Relaxed point defects in P2S3 (P21/c)

Each is one defect in a periodic cell, named by the atoms that it adds and removes. Nearby atoms may have rearranged, and its site needn't be the most stable one. Unless it was free, the lattice is the bulk crystal's, which may come from another functional.

Sn in place of one P atom (P31S48Sn, charge -3), loosely relaxed in HSE06:
80
Lattice="-4.3182 0 -11.1581 0 -11.9927 0 -13.9834 0 0.1037" pbc="T T T"
S -15.716 -4.421 -10.671
P -13.216 -11.272 -10.46
P -6.324 -11.217 -10.524
S -8.766 -4.158 -10.471
S -4.43 -10.429 -10.243
S -11.258 -10.571 -10.107
S -4.794 -4.864 -9.949
S -11.809 -4.753 -9.622
P -6.329 -1.316 -9.551
P -13.222 -1.334 -9.432
P -16.809 -5.125 -9.26
S -7.577 -10.144 -9.22
S -14.338 -10.115 -9.121
P -9.833 -4.971 -9.089
S -4.423 -1.609 -8.858
S -16.466 -7.123 -8.793
S -9.383 -6.99 -8.762
S -11.244 -1.473 -8.765
P -10.598 -11.527 -8.371
P -6.146 -5.536 -8.448
Sn -3.47 -11.408 -8.095
P -13.239 -5.432 -8.114
S -5.619 -7.49 -7.984
S -7.515 -1.026 -7.825
S -12.491 -7.399 -7.724
S -14.306 -0.98 -7.666
S -16.417 -4.25 -7.42
P -13.85 -10.973 -7.276
P -7.241 -11 -7.32
P -3.693 -7.406 -7.166
S -9.428 -4.158 -7.201
P -10.526 -7.382 -7.042
S -11.848 -10.762 -6.814
S -5.578 -4.591 -6.684
S -5.412 -10.582 -6.613
S -12.888 -4.357 -6.468
P -3.676 -5.347 -6.202
S -8.587 -10.41 -6.058
S -14.828 -10.204 -5.819
P -10.181 -5.561 -5.794
P -8.114 -6.425 -5.278
S -3.198 -1.686 -5.246
P -14.645 -6.62 -4.913
S -10.053 -1.71 -4.943
S -5.448 -7.584 -4.571
S -12.746 -7.394 -4.425
S -6.23 -1.224 -4.32
S -13.102 -1.278 -4.221
P -7.804 -4.593 -4.027
S -8.862 -7.834 -3.874
P -14.639 -4.597 -3.888
P -4.239 -0.966 -3.806
S -1.935 -7.746 -3.745
P -11.158 -0.95 -3.585
S -3.816 -10.968 -3.384
S -5.848 -4.538 -3.331
S -10.855 -10.923 -3.16
S -12.722 -4.537 -3.04
P -5.097 -6.504 -2.933
P -14.522 -0.557 -2.81
P -7.528 -0.475 -2.811
P -12.197 -6.505 -2.63
S -14.035 -10.574 -2.397
S -6.931 -10.519 -2.41
S -8.964 -4.996 -2.316
S -1.873 -4.92 -2.276
P -8.49 -7.014 -1.989
S -3.809 -1.847 -1.964
P -1.561 -6.936 -1.87
P -4.975 -10.642 -1.657
S -10.837 -1.776 -1.698
P -12.143 -10.623 -1.5
S -6.523 -7.195 -1.421
S -13.577 -7.258 -1.187
S -6.928 -1.422 -1.05
S -14.031 -1.452 -0.994
S -9.566 -7.859 -0.628
P -4.979 -0.706 -0.642
S -2.664 -7.672 -0.489
P -12.148 -0.663 -0.469
